Relaxed point defects in Sr3Ga2O6 (I4/mmm)

Each is one defect in a periodic cell, named by the atoms that it adds and removes. Nearby atoms may have rearranged, and its site needn't be the most stable one. Unless it was free, the lattice is the bulk crystal's, which may come from another functional.

Ni in place of one Ga atom (Ga17NiO54Sr27, atomic moments summing to 0.9 μB), loosely relaxed in r2SCAN:
99
Lattice="11.5524 0 0 0 11.5524 0 5.7762 5.7762 10.084" pbc="T T T"
O 3.851 1.924 1.694
O 7.697 1.924 1.692
O 11.55 1.924 1.688
O 1.924 3.851 1.694
O 5.774 3.851 1.697
O 9.623 3.851 1.693
O 3.849 5.775 1.699
O 7.698 5.775 1.697
O 11.55 5.775 1.697
O 1.924 7.698 1.695
O 5.774 7.698 1.696
O 9.624 7.698 1.694
O 3.851 9.625 1.692
O 7.697 9.625 1.694
O 11.551 9.625 1.685
O 1.922 11.551 1.686
O 5.774 11.551 1.7
O 9.625 11.551 1.685
Ga 1.923 1.923 2.078
Ga 5.774 1.925 2.089
Ga 9.624 1.924 2.077
Ga 1.923 5.774 2.089
Ga 5.773 5.774 2.1
Ga 9.624 5.775 2.088
Ga 1.923 9.626 2.076
Ga 5.773 9.624 2.089
Ga 9.625 9.626 2.076
Sr 3.843 3.84 3.661
Sr 7.704 3.84 3.662
Sr 11.55 3.853 3.658
Sr 3.843 7.712 3.662
Sr 7.705 7.707 3.662
Sr 11.549 7.699 3.659
Sr 3.842 11.549 3.658
Sr 11.549 11.549 3.669
Sr 7.707 11.556 3.659
O 9.63 9.632 3.947
O 13.466 9.631 3.948
O 9.633 13.473 3.949
O 13.466 13.472 3.95
O 5.773 5.776 3.969
O 9.616 5.775 3.959
O 13.482 5.775 3.96
O 5.776 9.624 3.959
O 5.772 13.479 3.959
O 3.852 3.852 6.118
O 7.701 3.853 6.116
O 11.549 3.851 6.109
O 3.846 7.697 6.117
O 7.704 7.7 6.116
O 11.553 7.695 6.109
O 7.691 11.546 6.109
O 3.861 11.551 6.11
O 11.551 11.555 6.111
Sr 5.777 5.777 6.421
Sr 9.628 5.776 6.402
Sr 13.473 5.772 6.405
Sr 5.772 9.619 6.403
Sr 9.683 9.684 6.425
Sr 13.422 9.685 6.424
Sr 9.676 13.417 6.427
Sr 13.424 13.42 6.429
Sr 5.779 13.48 6.403
Ga 7.71 7.71 7.98
Ga 11.552 7.692 7.973
Ga 15.393 7.711 7.98
Ga 7.693 11.554 7.972
Ga 15.415 11.552 7.973
Ga 7.711 15.393 7.979
Ga 11.552 15.415 7.973
Ga 15.395 15.395 7.982
Ni 11.552 11.553 8.111
O 11.55 9.657 8.341
O 9.656 11.549 8.344
O 13.449 11.554 8.342
O 11.553 13.45 8.342
O 7.715 5.777 8.371
O 11.55 5.776 8.368
O 15.389 5.777 8.372
O 5.775 7.714 8.372
O 9.642 7.719 8.388
O 13.46 7.72 8.386
O 7.717 9.642 8.386
O 15.383 9.643 8.388
O 5.777 11.55 8.367
O 7.717 13.462 8.388
O 15.388 13.462 8.387
O 5.776 15.391 8.373
O 9.642 15.385 8.387
O 13.463 15.385 8.386
Sr 5.775 5.775 10.071
Sr 9.628 5.775 10.082
Sr 13.473 5.774 10.08
Sr 5.774 9.629 10.081
Sr 9.633 9.634 10.082
Sr 13.468 9.633 10.082
Sr 5.774 13.473 10.081
Sr 9.631 13.468 10.081
Sr 13.471 13.471 10.081

Cr in place of one Ga atom (CrGa17O54Sr27, charge +3), relaxed in r2SCAN:
99
Lattice="11.5524 0 0 0 11.5524 0 5.7762 5.7762 10.084" pbc="T T T"
Sr 11.552 3.861 0.028
Sr 11.552 7.691 0.031
Sr 3.862 11.551 0.028
Sr 7.692 11.551 0.031
Sr 3.85 3.85 0.071
Sr 7.703 3.851 0.071
Sr 3.849 7.703 0.071
Sr 7.703 7.702 0.072
O 3.852 1.928 1.702
O 7.7 1.929 1.702
O 11.552 1.922 1.685
O 1.928 3.851 1.703
O 5.776 3.851 1.704
O 9.624 3.851 1.702
O 3.85 5.776 1.703
O 7.7 5.776 1.704
O 11.551 5.775 1.709
O 1.928 7.701 1.705
O 5.775 7.7 1.702
O 9.624 7.7 1.706
O 3.85 9.624 1.705
O 7.701 9.624 1.705
O 11.552 9.632 1.684
O 1.921 11.553 1.683
O 5.776 11.55 1.709
O 9.631 11.553 1.686
Ga 1.927 1.926 2.081
Ga 5.775 1.919 2.105
Ga 9.626 1.927 2.081
Ga 1.919 5.775 2.105
Ga 5.774 5.775 2.109
Ga 9.63 5.775 2.106
Ga 1.925 9.627 2.082
Ga 5.775 9.63 2.106
Ga 9.627 9.627 2.083
Sr 11.553 3.839 3.647
Sr 11.554 7.714 3.646
Sr 3.84 11.554 3.647
Sr 7.712 11.553 3.646
Sr 11.552 11.552 3.56
Sr 3.854 3.854 3.662
Sr 7.697 3.856 3.661
Sr 3.854 7.696 3.661
Sr 7.695 7.697 3.662
O 5.773 5.777 3.98
O 9.618 5.776 3.973
O 13.484 5.776 3.972
O 5.774 9.618 3.973
O 9.646 9.647 3.955
O 13.459 9.649 3.953
O 5.777 13.487 3.972
O 9.644 13.46 3.952
O 13.457 13.458 3.952
O 11.555 3.768 6.121
O 11.553 7.78 6.121
O 3.774 11.55 6.121
O 7.782 11.553 6.122
O 3.827 3.825 6.156
O 7.725 3.824 6.155
O 3.822 7.727 6.157
O 7.731 7.725 6.157
O 11.551 11.556 6.225
Sr 5.775 5.778 6.425
Sr 9.594 5.771 6.386
Sr 13.513 5.774 6.384
Sr 5.779 9.592 6.387
Sr 9.557 9.556 6.359
Sr 13.548 9.556 6.358
Sr 5.776 13.509 6.385
Sr 13.552 13.547 6.356
Sr 9.556 13.55 6.357
Cr 11.552 11.554 7.902
Ga 11.554 7.627 7.961
Ga 7.715 7.713 8.023
Ga 15.39 7.712 8.023
Ga 7.634 11.554 7.962
Ga 15.475 11.554 7.961
Ga 7.712 15.389 8.022
Ga 15.391 15.39 8.022
Ga 11.554 15.471 7.961
O 11.554 5.773 8.33
O 11.551 9.829 8.32
O 5.778 11.551 8.331
O 9.82 11.554 8.317
O 13.283 11.555 8.314
O 11.553 13.282 8.322
O 7.74 5.776 8.379
O 15.364 5.775 8.379
O 5.775 7.739 8.379
O 9.693 7.763 8.41
O 13.414 7.765 8.41
O 7.765 9.688 8.409
O 15.34 9.689 8.407
O 7.762 13.417 8.41
O 15.343 13.415 8.41
O 9.69 15.34 8.407
O 13.417 15.339 8.408
O 5.775 15.366 8.379
Sr 5.776 5.777 10.081

Cr in place of one Ga atom (CrGa17O54Sr27, charge +1, atomic moments summing to 1.8 μB), loosely relaxed in r2SCAN:
99
Lattice="11.5524 0 0 0 11.5524 0 5.7762 5.7762 10.084" pbc="T T T"
Sr -0.001 -0.001 0
Sr 3.83 3.868 0.017
Sr 7.721 3.866 0.016
Sr 11.553 3.85 0.007
Sr 3.83 7.685 0.018
Sr 7.722 7.687 0.017
Sr 11.554 7.701 0.009
Sr 3.863 11.551 0.011
Sr 7.688 11.552 0.01
O 3.853 1.933 1.695
O 7.699 1.932 1.691
O 11.551 1.916 1.705
O 1.921 3.847 1.712
O 9.63 3.848 1.711
O 5.776 3.862 1.674
O 3.841 5.777 1.708
O 7.711 5.776 1.71
O 11.553 5.774 1.699
O 1.921 7.701 1.715
O 5.777 7.691 1.676
O 9.63 7.701 1.711
O 3.852 9.619 1.694
O 7.699 9.62 1.694
O 11.551 9.636 1.705
O 1.927 11.551 1.689
O 5.776 11.552 1.711
O 9.624 11.551 1.692
Ga 1.929 1.922 2.088
Ga 5.776 1.937 2.084
Ga 9.621 1.923 2.087
Ga 1.913 5.774 2.107
Ga 5.775 5.776 2.092
Ga 9.639 5.774 2.106
Ga 1.929 9.627 2.086
Ga 5.775 9.616 2.087
Ga 9.621 9.626 2.088
Sr 3.855 11.548 3.648
Sr 11.556 11.556 3.616
Sr 7.699 3.849 3.661
Sr 11.551 3.835 3.665
Sr 3.855 3.86 3.659
Sr 3.852 7.698 3.661
Sr 7.707 7.702 3.662
Sr 11.546 7.713 3.665
Sr 7.694 11.554 3.651
O 5.779 5.781 3.965
O 9.634 5.773 3.977
O 13.465 5.776 3.978
O 5.776 9.6 3.958
O 13.467 9.645 3.96
O 9.635 9.651 3.962
O 5.772 13.504 3.954
O 9.632 13.457 3.961
O 13.473 13.461 3.962
O 3.826 3.847 6.135
O 11.553 3.775 6.132
O 7.729 3.856 6.134
O 3.827 7.699 6.136
O 7.722 7.695 6.135
O 11.557 7.78 6.13
O 3.888 11.557 6.101
O 7.672 11.552 6.102
O 11.55 11.551 6.193
Sr 5.772 5.771 6.422
Sr 9.628 5.781 6.416
Sr 13.481 5.775 6.419
Sr 5.776 9.624 6.408
Sr 9.575 9.599 6.407
Sr 13.532 9.609 6.408
Sr 5.784 13.485 6.407
Sr 9.58 13.499 6.407
Sr 13.521 13.497 6.411
Cr 11.554 11.555 7.945
Ga 7.706 7.701 8.005
Ga 11.553 7.697 7.987
Ga 15.398 7.701 8.007
Ga 7.681 11.554 7.97
Ga 15.427 11.552 7.968
Ga 7.705 15.402 8.005
Ga 11.553 15.405 7.99
Ga 15.398 15.402 8.007
O 11.553 5.775 8.335
O 9.622 11.552 8.275
O 13.484 11.554 8.274
O 7.744 5.776 8.385
O 15.359 5.776 8.387
O 5.776 7.682 8.373
O 9.665 7.743 8.407
O 13.439 7.745 8.404
O 7.701 9.627 8.387
O 15.404 9.627 8.388
O 11.55 9.757 8.39
O 5.778 11.552 8.383
O 11.553 13.349 8.397
O 7.702 13.479 8.388
O 15.406 13.476 8.387
O 5.775 15.422 8.376
O 9.664 15.362 8.404
O 13.441 15.36 8.406

Cr in place of one Ga atom (CrGa17O54Sr27, atomic moments summing to 2.7 μB), loosely relaxed in r2SCAN:
99
Lattice="11.5524 0 0 0 11.5524 0 5.7762 5.7762 10.084" pbc="T T T"
Sr -0.001 0 0
Sr -0.001 3.848 -0.001
O 3.849 1.925 1.702
O 7.7 1.925 1.701
O 11.551 1.921 1.706
O 1.923 3.846 1.705
O 9.627 3.846 1.704
O 5.776 3.853 1.687
O 3.848 5.776 1.688
O 7.703 5.775 1.688
O 11.552 5.775 1.698
O 1.923 7.703 1.706
O 5.776 7.699 1.685
O 9.627 7.702 1.706
O 3.848 9.625 1.703
O 7.7 9.625 1.703
O 11.551 9.629 1.704
O 1.925 11.551 1.699
O 5.775 11.551 1.703
O 9.625 11.551 1.698
Ga 1.922 1.92 2.096
Ga 5.774 1.926 2.087
Ga 9.626 1.92 2.095
Ga 1.924 5.774 2.089
Ga 5.776 5.776 2.083
Ga 9.626 5.774 2.088
Ga 1.921 9.629 2.096
Ga 5.774 9.623 2.087
Ga 9.627 9.628 2.094
Sr 3.85 3.85 3.658
Sr 11.551 3.849 3.662
Sr 7.7 3.851 3.659
Sr 3.85 7.702 3.658
Sr 7.7 7.699 3.66
Sr 11.552 7.702 3.663
Sr 3.848 11.552 3.66
Sr 7.703 11.553 3.662
Sr 11.55 11.552 3.681
O 5.773 5.777 3.955
O 9.622 5.776 3.959
O 13.48 5.775 3.96
O 5.775 9.62 3.958
O 9.629 9.635 3.967
O 13.471 9.638 3.969
O 5.775 13.486 3.958
O 9.628 13.469 3.968
O 13.472 13.468 3.969
O 3.854 3.851 6.116
O 7.703 3.851 6.116
O 11.553 3.862 6.109
O 3.852 7.699 6.116
O 7.702 7.701 6.117
O 11.554 7.689 6.109
O 7.685 11.55 6.11
O 3.869 11.553 6.11
O 11.551 11.556 6.172
Sr 5.779 5.776 6.418
Sr 9.625 5.777 6.416
Sr 13.479 5.776 6.418
Sr 5.775 9.628 6.415
Sr 9.641 9.634 6.437
Sr 13.466 9.634 6.439
Sr 5.778 13.477 6.415
Sr 9.64 13.468 6.437
Sr 13.465 13.471 6.438
Ga 7.703 7.701 7.988
Ga 11.555 7.693 7.979
Ga 15.406 7.701 7.988
Ga 7.692 11.554 7.981
Ga 15.416 11.554 7.981
Ga 7.703 15.407 7.988
Ga 11.555 15.412 7.979
Ga 15.407 15.407 7.988
Cr 11.554 11.551 8.055
O 7.703 5.778 8.381
O 11.553 5.776 8.378
O 15.404 5.778 8.38
O 5.778 7.701 8.378
O 9.629 7.7 8.383
O 13.48 7.7 8.383
O 7.699 9.626 8.381
O 11.553 9.607 8.366
O 15.406 9.626 8.381
O 5.778 11.552 8.388
O 9.605 11.551 8.362
O 13.502 11.553 8.36
O 7.7 13.482 8.381
O 11.554 13.498 8.368
O 15.408 13.481 8.381
O 5.778 15.406 8.378
O 9.628 15.405 8.381
O 13.481 15.405 8.382
Sr 9.626 5.775 10.082
Sr 13.478 5.776 10.081
Sr 9.62 9.619 10.078
Sr 13.485 9.619 10.076
Sr 5.776 13.48 10.083
Sr 9.62 13.485 10.077
Sr 13.485 13.485 10.077

Cr in place of one Ga atom (CrGa17O54Sr27, charge +2, atomic moments summing to 0.9 μB), loosely relaxed in r2SCAN:
99
Lattice="11.5524 0 0 0 11.5524 0 5.7762 5.7762 10.084" pbc="T T T"
Sr 3.849 3.846 0.039
Sr 7.704 3.846 0.04
Sr 11.552 3.862 0.021
Sr 3.853 7.699 0.041
Sr 7.7 7.698 0.04
Sr 11.552 7.684 0.02
Sr -0.001 11.544 -0.001
Sr 3.861 11.548 0.02
Sr 7.692 11.548 0.02
O 3.852 1.923 1.704
O 7.699 1.924 1.703
O 11.552 1.918 1.689
O 1.927 3.848 1.703
O 5.777 3.845 1.696
O 9.625 3.849 1.702
O 3.851 5.772 1.696
O 7.698 5.772 1.697
O 11.552 5.775 1.711
O 1.93 7.695 1.705
O 5.776 7.694 1.698
O 9.621 7.695 1.704
O 3.853 9.62 1.705
O 7.698 9.62 1.704
O 11.551 9.622 1.69
O 1.921 11.548 1.689
O 5.777 11.548 1.709
O 9.629 11.548 1.691
Ga 1.928 1.924 2.082
Ga 5.775 1.918 2.107
Ga 9.623 1.925 2.082
Ga 1.922 5.771 2.105
Ga 5.774 5.769 2.105
Ga 9.627 5.771 2.103
Ga 1.928 9.619 2.083
Ga 5.775 9.624 2.105
Ga 9.622 9.619 2.085
Sr 11.551 11.541 3.554
Sr 11.552 3.844 3.65
Sr 3.851 3.851 3.656
Sr 7.702 3.85 3.658
Sr 3.863 7.692 3.659
Sr 7.688 7.693 3.662
Sr 11.552 7.709 3.655
Sr 3.839 11.551 3.652
Sr 7.715 11.551 3.653
O 5.774 5.765 3.977
O 9.616 5.777 3.973
O 13.486 5.777 3.975
O 5.776 9.624 3.975
O 9.639 9.636 3.959
O 13.463 9.638 3.958
O 5.776 13.483 3.978
O 9.649 13.459 3.957
O 13.453 13.457 3.958
O 11.553 3.79 6.121
O 3.835 7.716 6.149
O 11.553 7.753 6.121
O 3.789 11.548 6.121
O 7.767 11.55 6.121
O 3.829 3.821 6.15
O 7.724 3.822 6.15
O 7.719 7.716 6.15
O 11.551 11.549 6.19
Sr 5.776 5.771 6.426
Sr 9.613 5.775 6.403
Sr 13.492 5.776 6.406
Sr 5.778 9.605 6.406
Sr 9.563 9.558 6.388
Sr 13.544 9.556 6.387
Sr 5.778 13.486 6.409
Sr 9.565 13.537 6.383
Sr 13.54 13.536 6.387
Cr 11.553 11.552 7.86
Ga 7.705 7.701 8.021
Ga 11.553 7.685 7.975
Ga 15.395 7.701 8.019
Ga 7.678 11.549 7.973
Ga 15.432 11.548 7.973
Ga 7.706 15.39 8.021
Ga 11.552 15.434 7.973
Ga 15.394 15.389 8.021
O 11.553 5.782 8.335
O 11.553 9.757 8.308
O 9.768 11.547 8.32
O 13.338 11.546 8.315
O 5.779 11.551 8.331
O 11.552 13.339 8.309
O 7.723 5.768 8.379
O 15.379 5.768 8.378
O 5.774 7.721 8.384
O 9.66 7.735 8.404
O 13.444 7.737 8.405
O 7.74 9.662 8.403
O 15.365 9.663 8.404
O 7.747 13.434 8.406
O 15.358 13.432 8.406
O 5.774 15.369 8.379
O 9.667 15.361 8.403
O 13.436 15.36 8.405

Cu in place of one Sr atom (CuGa18O54Sr26, charge -1), relaxed in r2SCAN:
99
Lattice="11.5524 0 0 0 11.5524 0 5.7762 5.7762 10.084" pbc="T T T"
Sr 3.842 3.832 0
Sr 7.727 3.823 0.007
Sr 3.855 7.701 0.01
Sr 7.716 7.708 0.002
Sr 11.565 11.538 0.053
O 11.571 1.958 1.601
O 11.564 9.564 1.646
O 1.986 11.537 1.648
O 9.593 11.533 1.607
O 3.846 1.931 1.693
O 5.796 3.829 1.678
O 9.642 3.823 1.746
O 1.924 3.862 1.68
O 3.876 5.759 1.678
O 7.718 5.752 1.682
O 11.545 5.778 1.692
O 1.943 7.682 1.656
O 5.793 7.678 1.682
O 9.617 7.699 1.688
O 3.878 9.615 1.659
O 7.69 9.628 1.677
O 5.78 11.567 1.692
O 7.735 1.914 1.755
Ga 9.707 1.847 2.074
Ga 1.873 1.859 2.126
Ga 5.774 1.914 2.096
Ga 1.93 5.776 2.068
Ga 5.794 5.758 2.077
Ga 9.639 5.774 2.093
Ga 5.78 9.627 2.068
Ga 1.883 9.669 2.119
Ga 9.689 9.675 2.122
Sr 3.839 3.837 3.636
Sr 7.714 3.842 3.634
Sr 11.588 3.839 3.649
Sr 3.864 7.69 3.628
Sr 7.71 7.707 3.634
Sr 11.567 7.751 3.648
Sr 7.716 11.515 3.648
Sr 3.802 11.539 3.651
O 5.809 5.734 3.947
O 13.479 5.782 3.942
O 13.639 9.467 3.946
O 5.774 9.632 3.943
O 9.626 5.773 3.964
O 9.502 9.524 3.961
O 9.698 13.416 3.961
O 5.779 13.483 3.965
O 13.567 13.599 3.964
Cu 10.944 12.161 4.628
O 7.708 3.842 6.128
O 3.848 3.862 6.112
O 11.538 3.886 6.11
O 3.88 7.674 6.11
O 7.692 7.697 6.11
O 11.555 7.706 6.111
O 11.72 11.379 6.106
O 3.84 11.546 6.112
O 7.674 11.577 6.108
Sr 13.497 9.604 6.348
Sr 5.772 5.781 6.397
Sr 9.634 5.792 6.406
Sr 13.482 5.78 6.393
Sr 5.777 9.623 6.394
Sr 9.636 9.63 6.373
Sr 5.75 13.469 6.406
Sr 13.478 13.465 6.374
Sr 9.527 13.584 6.529
Ga 7.697 7.705 7.978
Ga 11.561 7.712 7.981
Ga 15.417 7.689 7.982
Ga 7.694 11.546 7.974
Ga 11.572 11.53 7.99
Ga 15.391 11.546 7.982
Ga 7.674 15.433 8.009
Ga 11.563 15.416 7.975
Ga 15.399 15.409 7.98
O 9.64 11.557 8.313
O 11.55 13.467 8.306
O 7.701 5.78 8.375
O 11.552 5.788 8.363
O 15.407 5.77 8.374
O 5.783 7.7 8.373
O 9.622 7.706 8.35
O 13.488 7.695 8.366
O 7.702 9.637 8.368
O 11.556 9.619 8.408
O 15.41 9.62 8.364
O 13.481 11.546 8.412
O 5.768 11.555 8.357
O 7.701 13.48 8.381
O 15.396 13.481 8.354
O 5.771 15.4 8.37
O 9.627 15.405 8.381
O 13.47 15.404 8.374
Sr 9.64 5.782 10.082
Sr 13.471 5.774 10.078
Sr 5.781 9.635 10.077
Sr 17.323 13.464 10.081

Cu in place of one Sr atom (CuGa18O54Sr26, charge +1), loosely relaxed in r2SCAN:
99
Lattice="11.5524 0 0 0 11.5524 0 5.7762 5.7762 10.084" pbc="T T T"
Sr 11.552 3.821 0.08
Sr 11.551 7.731 0.079
Sr 3.82 11.553 0.081
Sr 7.732 11.552 0.08
O 5.777 3.853 1.638
O 3.853 5.776 1.638
O 7.699 5.775 1.639
O 5.776 7.698 1.64
O 3.855 1.941 1.675
O 7.698 1.942 1.675
O 1.941 3.854 1.676
O 9.611 3.855 1.676
O 11.553 5.776 1.73
O 1.941 7.698 1.675
O 9.61 7.697 1.674
O 3.855 9.612 1.675
O 7.697 9.61 1.675
O 5.777 11.553 1.731
O 11.552 1.978 1.875
O 11.551 9.572 1.874
O 1.977 11.551 1.874
O 9.573 11.551 1.873
Ga 5.775 5.775 2.011
Ga 1.91 1.909 2.113
Ga 5.777 1.937 2.068
Ga 9.641 1.91 2.111
Ga 1.937 5.777 2.068
Ga 9.617 5.777 2.07
Ga 1.91 9.641 2.111
Ga 5.777 9.617 2.07
Ga 9.64 9.64 2.112
Sr 3.843 3.84 3.617
Sr 7.709 3.843 3.618
Sr 3.842 7.712 3.616
Sr 7.709 7.707 3.617
Sr 11.55 11.55 3.567
Sr 11.552 3.855 3.655
Sr 11.552 7.698 3.656
Sr 3.852 11.552 3.654
Sr 7.7 11.554 3.656
O 5.773 5.776 3.867
O 9.588 5.776 3.946
O 13.516 5.776 3.944
O 5.777 9.591 3.945
O 5.775 13.516 3.944
O 9.541 9.544 3.994
O 13.558 9.545 3.994
O 9.544 13.561 3.993
O 13.558 13.56 3.995
O 11.553 3.9 6.128
Sr 5.782 5.773 6.13
O 11.554 7.653 6.129
O 11.555 11.55 6.116
O 3.9 11.552 6.128
O 7.653 11.551 6.129
O 3.942 3.942 6.156
O 7.614 3.94 6.155
O 3.945 7.607 6.153
O 7.612 7.612 6.152
Sr 9.65 5.778 6.364
Sr 13.456 5.777 6.367
Sr 5.775 9.649 6.366
Sr 9.638 9.637 6.399
Sr 13.47 9.634 6.4
Sr 5.777 13.455 6.366
Sr 9.638 13.466 6.398
Sr 13.467 13.468 6.402
Ga 7.732 7.731 7.998
Ga 11.555 7.665 7.996
Ga 15.376 7.731 7.999
Ga 7.665 11.554 7.997
Ga 11.553 11.553 7.985
Ga 15.44 11.552 7.995
Ga 7.731 15.376 8.001
Ga 11.554 15.44 7.995
Ga 15.377 15.376 8.004
O 9.599 15.461 8.35
O 9.599 7.643 8.35
O 13.509 7.644 8.351
O 7.643 9.598 8.351
O 11.553 9.6 8.356
O 15.462 9.598 8.351
O 9.6 11.552 8.356
O 13.506 11.552 8.355
O 7.645 13.509 8.35
O 11.553 13.506 8.356
O 15.462 13.508 8.35
O 13.509 15.462 8.351
O 11.553 5.776 8.46
O 5.776 11.553 8.46
O 7.572 5.779 8.588
O 15.538 5.777 8.589
O 5.779 7.569 8.587
O 5.776 15.536 8.59
Cu 5.779 5.776 8.946
Sr 9.618 9.617 10.079
Sr 13.487 9.618 10.077
Sr 9.618 13.486 10.079
Sr 13.487 13.486 10.078

Cu in place of one Sr atom (CuGa18O54Sr26, atomic moments summing to 1 μB), relaxed in r2SCAN:
99
Lattice="11.5524 0 0 0 11.5524 0 5.7762 5.7762 10.084" pbc="T T T"
Sr 3.751 0.008 0.002
Sr 7.643 0 0.001
Sr 0.008 3.752 0.001
Sr 7.697 3.839 0
Sr 3.866 3.867 0.001
Sr -0.001 7.642 0.001
Sr 3.838 7.696 0.001
Sr 7.715 7.715 0
Cu 10.936 10.937 0.001
O 11.556 9.741 1.475
O 9.741 11.556 1.474
O 7.694 1.861 1.702
O 3.865 1.955 1.67
O 9.582 3.823 1.689
O 1.955 3.865 1.67
O 5.805 3.861 1.733
O 11.527 5.724 1.694
O 3.86 5.806 1.732
O 7.718 5.802 1.669
O 1.86 7.694 1.702
O 5.802 7.718 1.67
O 9.664 7.719 1.733
O 3.823 9.583 1.688
O 7.719 9.665 1.733
O 5.724 11.527 1.693
O 11.569 1.991 1.868
O 1.989 11.569 1.867
Ga 1.931 1.931 2.108
Ga 5.763 1.911 2.085
Ga 9.649 1.91 2.06
Ga 1.911 5.763 2.084
Ga 5.794 5.795 2.095
Ga 9.621 5.752 2.089
Ga 1.909 9.65 2.061
Ga 5.751 9.621 2.089
Ga 9.63 9.631 2.064
Sr 11.576 11.579 3.623
Sr 7.694 3.83 3.668
Sr 11.559 3.846 3.661
Sr 3.862 3.864 3.669
Sr 3.828 7.695 3.667
Sr 7.702 7.701 3.66
Sr 11.554 7.681 3.679
Sr 3.845 11.56 3.66
Sr 7.679 11.556 3.679
O 13.393 9.557 3.938
O 9.705 9.709 3.918
O 9.554 13.395 3.938
O 9.609 5.75 3.959
O 5.817 5.82 3.966
O 13.449 5.767 3.96
O 5.747 9.609 3.959
O 5.765 13.451 3.96
O 13.568 13.569 3.992
O 7.617 3.778 6.148
O 11.525 3.833 6.127
O 3.782 7.614 6.147
O 11.543 7.672 6.131
O 7.794 7.796 6.09
O 3.832 11.524 6.127
O 7.675 11.541 6.131
O 11.601 11.597 6.113
O 3.934 3.931 6.162
Sr 9.619 5.784 6.422
Sr 13.456 5.778 6.409
Sr 5.783 9.621 6.424
Sr 9.643 9.641 6.412
Sr 13.471 9.602 6.417
Sr 5.78 13.453 6.409
Sr 9.604 13.47 6.416
Sr 13.479 13.482 6.423
Sr 5.807 5.804 6.457
Ga 7.709 7.709 7.973
Ga 11.54 7.689 8.008
Ga 15.427 7.682 8.026
Ga 7.689 11.54 8.008
Ga 15.401 11.526 7.998
Ga 11.573 11.573 7.983
Ga 7.683 15.427 8.026
Ga 11.527 15.4 7.998
Ga 15.404 15.404 8.016
O 7.767 5.795 8.218
O 5.794 7.766 8.218
O 11.498 5.752 8.393
O 13.471 7.636 8.385
O 9.641 7.733 8.415
O 7.732 9.641 8.415
O 11.582 9.64 8.352
O 15.36 9.597 8.395
O 5.752 11.499 8.394
O 9.639 11.582 8.351
O 13.496 11.578 8.413
O 7.637 13.472 8.385
O 11.578 13.496 8.414
O 15.441 13.494 8.351
O 9.597 15.36 8.394
O 13.494 15.441 8.351
O 15.517 5.776 8.609
O 5.776 15.518 8.61

Mg in place of one Ga atom (Ga17MgO54Sr27, charge -1), loosely relaxed in r2SCAN:
99
Lattice="11.5524 0 0 0 11.5524 0 5.7762 5.7762 10.084" pbc="T T T"
O 3.848 1.924 1.701
O 7.702 1.924 1.698
O 11.551 1.925 1.705
O 1.923 3.847 1.7
O 5.775 3.85 1.699
O 9.628 3.847 1.698
O 3.849 5.776 1.7
O 7.703 5.776 1.696
O 11.553 5.776 1.693
O 1.924 7.702 1.701
O 5.775 7.703 1.698
O 9.628 7.702 1.701
O 3.848 9.627 1.702
O 7.703 9.628 1.698
O 11.551 9.625 1.702
O 1.925 11.551 1.703
O 5.776 11.552 1.693
O 9.625 11.551 1.704
Ga 1.923 1.922 2.098
Ga 5.775 1.926 2.081
Ga 9.625 1.923 2.096
Ga 1.925 5.775 2.081
Ga 5.776 5.776 2.078
Ga 9.627 5.775 2.08
Ga 1.922 9.626 2.097
Ga 5.775 9.627 2.081
Ga 9.626 9.626 2.096
Sr 3.848 3.849 3.659
Sr 7.706 3.85 3.659
Sr 11.549 3.857 3.667
Sr 3.85 7.701 3.66
Sr 7.7 7.702 3.659
Sr 11.554 7.698 3.668
Sr 11.554 11.549 3.675
Sr 3.855 11.556 3.667
Sr 7.694 11.553 3.668
O 5.776 5.774 3.948
O 9.629 5.779 3.952
O 13.474 5.775 3.954
O 5.775 9.631 3.954
O 9.619 9.622 3.967
O 13.483 9.623 3.968
O 5.777 13.479 3.953
O 9.621 13.481 3.967
O 13.479 13.484 3.969
O 3.872 3.866 6.103
O 7.682 3.868 6.104
O 11.555 3.874 6.122
O 3.867 7.689 6.104
O 7.69 7.684 6.103
O 11.552 7.672 6.122
O 3.879 11.548 6.121
O 7.683 11.549 6.123
O 11.547 11.558 6.071
Sr 5.776 5.781 6.408
Sr 9.629 5.773 6.421
Sr 13.478 5.777 6.422
Sr 5.78 9.629 6.423
Sr 5.779 13.47 6.422
Sr 9.674 9.667 6.452
Sr 13.43 9.669 6.454
Sr 9.667 13.44 6.453
Sr 13.438 13.434 6.454
Ga 7.696 7.695 7.976
Ga 11.552 7.698 8.004
Ga 15.412 7.694 7.977
Ga 7.698 11.552 8.006
Mg 11.553 11.551 8.038
Ga 15.407 11.552 8.002
Ga 7.696 15.411 7.977
Ga 11.551 15.406 8.004
Ga 15.411 15.411 7.976
O 7.69 5.777 8.383
O 11.553 5.775 8.409
O 15.415 5.777 8.384
O 5.777 7.69 8.383
O 9.605 7.68 8.368
O 13.5 7.681 8.365
O 7.683 9.603 8.366
O 11.551 9.557 8.414
O 15.423 9.604 8.365
O 5.776 11.551 8.411
O 9.555 11.552 8.415
O 13.549 11.553 8.411
O 7.68 13.501 8.366
O 11.553 13.548 8.415
O 15.425 13.501 8.366
O 5.776 15.416 8.382
O 9.604 15.424 8.368
O 13.501 15.424 8.363
Sr 5.776 5.776 10.076
Sr 9.618 5.776 10.075
Sr 13.487 5.775 10.074
Sr 5.777 9.617 10.075
Sr 9.625 9.624 10.058
Sr 13.479 9.624 10.057
Sr 5.776 13.485 10.075
Sr 9.623 13.48 10.057
Sr 13.482 13.481 10.057
